Relaxed crystal structures

CaCrSi2O6 (C2/c), relaxed in r2SCAN+U:
{"group": "C2/c", "cell": {"a": 9.955, "b": 9.253, "c": 5.216, "beta": 106.08}, "sites": [["Ca", "4e", 0, 0.1978, 0.25], ["Cr", "4e", 0, 0.5946, 0.25], ["Si", "8f", 0.2145, 0.0925, 0.7749], ["O", "8f", 0.1171, 0.4044, 0.137], ["O", "8f", 0.1386, 0.2408, 0.6736], ["O", "8f", 0.1548, 0.0217, 0.0164]]}

Cr2ZrO4 (I41/a), relaxed in r2SCAN+U:
{"group": "I4_1/a", "origin": 2, "cell": {"a": 5.586, "c": 9.582}, "sites": [["Zr", "4b", 0, 0.25, 0.625], ["Cr", "8c", 0, 0, 0], ["O", "16f", 0.3229, 0.0853, 0.0689]]}

Cr2ThO4 (I41/a), relaxed in r2SCAN+U:
{"group": "I4_1/a", "origin": 2, "cell": {"a": 5.885, "c": 10.077}, "sites": [["Th", "4b", 0, 0.25, 0.625], ["Cr", "8c", 0, 0, 0], ["O", "16f", 0.3024, 0.0965, 0.0724]]}

SrCa3Cr4O8 (P4/mmm), relaxed in r2SCAN+U:
{"group": "P4/mmm", "cell": {"a": 3.938, "c": 12.895}, "sites": [["Sr", "1c", 0.5, 0.5, 0], ["Ca", "2h", 0.5, 0.5, 0.2551], ["Ca", "1d", 0.5, 0.5, 0.5], ["Cr", "2g", 0, 0, 0.1382], ["Cr", "2g", 0, 0, 0.3767], ["O", "4i", 0, 0.5, 0.1352], ["O", "4i", 0, 0.5, 0.3781]]}

NaLaCr2O4 (P4/mmm), relaxed in r2SCAN+U:
{"group": "P4/mmm", "cell": {"a": 3.966, "c": 6.527}, "sites": [["La", "1c", 0.5, 0.5, 0], ["Na", "1d", 0.5, 0.5, 0.5], ["Cr", "2g", 0, 0, 0.2674], ["O", "4i", 0, 0.5, 0.2421]]}

SrCa3Cr4O8 (Pmm2), relaxed in r2SCAN+U:
{"group": "Pmm2", "cell": {"a": 3.336, "b": 3.904, "c": 16.418}, "sites": [["Sr", "1a", 0, 0, 0.329], ["Ca", "1b", 0, 0.5, 0.6804], ["Ca", "1c", 0.5, 0, 0.8281], ["Ca", "1d", 0.5, 0.5, 0.1748], ["Cr", "1a", 0, 0, 0.0626], ["Cr", "1b", 0, 0.5, 0.9386], ["Cr", "1c", 0.5, 0, 0.57], ["Cr", "1d", 0.5, 0.5, 0.4443], ["O", "1a", 0, 0, 0.182], ["O", "1b", 0, 0.5, 0.8186], ["O", "1c", 0.5, 0, 0.6901], ["O", "1d", 0.5, 0.5, 0.3203], ["O", "1a", 0, 0, 0.9395], ["O", "1b", 0, 0.5, 0.0621], ["O", "1c", 0.5, 0, 0.4483], ["O", "1d", 0.5, 0.5, 0.5674]]}

SrCa3Cr4O8 (P4/mmm), relaxed in r2SCAN+U:
{"group": "P4/mmm", "cell": {"a": 5.573, "c": 6.445}, "sites": [["Sr", "1a", 0, 0, 0], ["Ca", "1c", 0.5, 0.5, 0], ["Ca", "1b", 0, 0, 0.5], ["Ca", "1d", 0.5, 0.5, 0.5], ["Cr", "4i", 0, 0.5, 0.2624], ["O", "8r", 0.2528, 0.2528, 0.2571]]}
